Relaxed structures: I-42d ZnGeP2(110) on R-3m CaCN2(01-12)

1 cell of ZnGeP2(110) on 2 of CaCN2(01-12), with [1-1-1] along [20-2-1]; the film is strained by +0.7% and −4.5% in the plane and +0.5% along its normal. The learned potential PET-MAD placed the film on the substrate, for up to three pairs of terminations. DFT then relaxed up to 6 Å on each side of the interface, with the rest of the substrate held and the rest of the film rigid, and the same atoms of each slab alone.

The interface (14 C, 14 Ca, 12 Ge, 28 N, 24 P and 12 Zn atoms), relaxed in r2SCAN+rVV10:
104
Lattice="3.6669 5.3789 0 -3.6669 5.3789 0 0 0 56" pbc="T T F"
N -1.832 7.06 6.974
N 1.835 7.06 6.974
C -1.831 5.9 7.338
C 1.836 5.9 7.338
Ca 0.003 3.148 7.416
Ca 0.003 8.527 7.416
N -1.83 4.724 7.729
N 1.837 4.724 7.729
N 0 2.965 9.816
N 0 8.344 9.816
Ca -1.832 4.524 10.235
Ca 1.835 4.524 10.235
C 0 1.831 10.276
C 0 7.209 10.276
N 0.001 0.696 10.738
N 0.001 6.075 10.738
N -1.833 4.2 12.696
N 1.833 4.2 12.696
Ca 0 0.379 13.18
C -1.833 3.069 13.18
C 1.833 3.069 13.18
Ca 0 5.758 13.18
N -1.834 7.317 13.664
N 1.833 7.317 13.664
N 0 0.071 15.615
N 0 5.449 15.615
C 0 4.319 16.099
Ca -1.834 7.008 16.099
Ca 1.833 7.008 16.099
C 0 9.697 16.099
N 0 3.188 16.584
N 0 8.567 16.584
N -1.833 6.699 18.534
N 1.833 6.699 18.534
Ca 0 2.879 19.019
C -1.833 5.568 19.019
C 1.833 5.569 19.019
Ca 0 8.258 19.019
N -1.834 4.438 19.503
N 1.833 4.438 19.503
N 0.003 7.945 21.447
N -0.003 2.57 21.454
Ca 1.838 4.145 21.935
Ca -1.837 4.156 21.913
C -0.003 1.458 21.973
C 0.003 6.829 21.959
N -0.004 0.342 22.492
N 0.004 5.71 22.47
N -1.859 3.673 24.274
N 1.858 3.778 24.306
C -1.812 8.03 24.785
Ca -0.008 5.346 24.912
Ca -3.66 5.368 24.935
C 1.801 8.006 24.882
N -1.815 6.919 25.323
N 1.8 6.97 25.587
P 0.023 3.787 27.294
P 0.01 9.113 27.377
Zn -1.874 7.736 27.515
Ge 1.918 7.841 27.53
Zn 0.008 4.879 29.321
P -1.812 6.301 29.335
P 1.814 6.324 29.275
Ge -0.007 10.339 29.327
Ge -1.826 7.63 31.246
Zn 1.828 7.624 31.239
P -0.006 9.026 31.24
P 0.009 3.63 31.277
Ge 0.003 4.945 33.182
P -1.825 6.327 33.168
P 1.833 6.323 33.194
Zn 0.005 10.313 33.181
P 0 3.635 35.099
Zn -1.829 7.625 35.113
Ge 1.839 7.634 35.11
P 0.01 9.016 35.127
Zn 0.005 4.934 37.044
P 1.842 6.327 37.03
Ge 0.003 10.324 37.044
P -1.834 6.323 37.056
P 0.01 3.637 38.99
Ge -1.828 7.634 38.973
Zn 1.838 7.625 38.975
P 0 9.014 38.962
Ge 0.003 4.945 40.906
P -1.825 6.327 40.892
P 1.833 6.323 40.919
Zn 0.005 10.313 40.906
P 0 3.635 42.824
Zn -1.829 7.625 42.837
Ge 1.839 7.634 42.835
P 0.01 9.016 42.852
Zn -0.008 4.951 44.747
P 1.848 6.334 44.781
P -1.838 6.357 44.781
Ge 0.019 10.326 44.757
P -0.038 3.653 46.711
Ge -1.855 7.672 46.725
P 0.025 8.994 46.657
Zn 1.842 7.548 46.84
Ge 0.096 5.368 48.24
Zn -0.063 10.663 48.231
P -1.81 6.504 48.736
P 1.831 6.475 49

The strained slab of I-42d ZnGeP2(110) alone (12 Ge, 24 P and 12 Zn atoms), relaxed in r2SCAN+rVV10:
48
Lattice="3.6669 5.3789 0 -3.6669 5.3789 0 0 0 35.84" pbc="T T F"
P -0.001 3.798 6.905
P 0.03 9.226 7.21
Zn 1.78 2.632 7.708
Ge -1.726 2.712 7.713
Zn -0.027 4.865 9.081
P 1.771 6.353 9.205
Ge -0.032 10.387 9.212
P -1.822 6.334 9.27
P 0.008 3.661 11.145
P -0.013 9.071 11.143
Ge -1.82 7.658 11.178
Zn 1.811 7.659 11.178
Ge -0.005 4.965 13.093
P -1.833 6.347 13.079
P 1.825 6.343 13.106
Zn -0.003 10.332 13.093
P -0.008 3.654 15.011
Zn -1.837 7.644 15.024
Ge 1.831 7.654 15.022
P 0.001 9.035 15.039
P 1.833 6.347 16.942
Zn -0.003 4.953 16.956
P -1.842 6.343 16.968
Ge -0.005 10.344 16.956
P 0.001 3.656 18.901
Zn 1.83 7.644 18.887
Ge -1.836 7.654 18.884
P -0.008 9.033 18.873
Ge -0.005 4.965 20.818
P -1.833 6.347 20.804
P 1.825 6.343 20.831
Zn -0.003 10.332 20.818
P -0.008 3.654 22.736
Zn -1.837 7.644 22.749
Ge 1.831 7.654 22.747
P 0.001 9.035 22.764
Zn -0.016 4.971 24.659
P -1.846 6.376 24.693
P 1.84 6.354 24.693
Ge 0.01 10.346 24.669
P -0.046 3.673 26.623
Ge -1.863 7.692 26.637
P 0.017 9.013 26.569
Zn 1.834 7.568 26.751
Zn 3.596 5.304 28.142
Ge 0.088 5.387 28.152
P -1.819 6.524 28.647
P 1.823 6.494 28.911
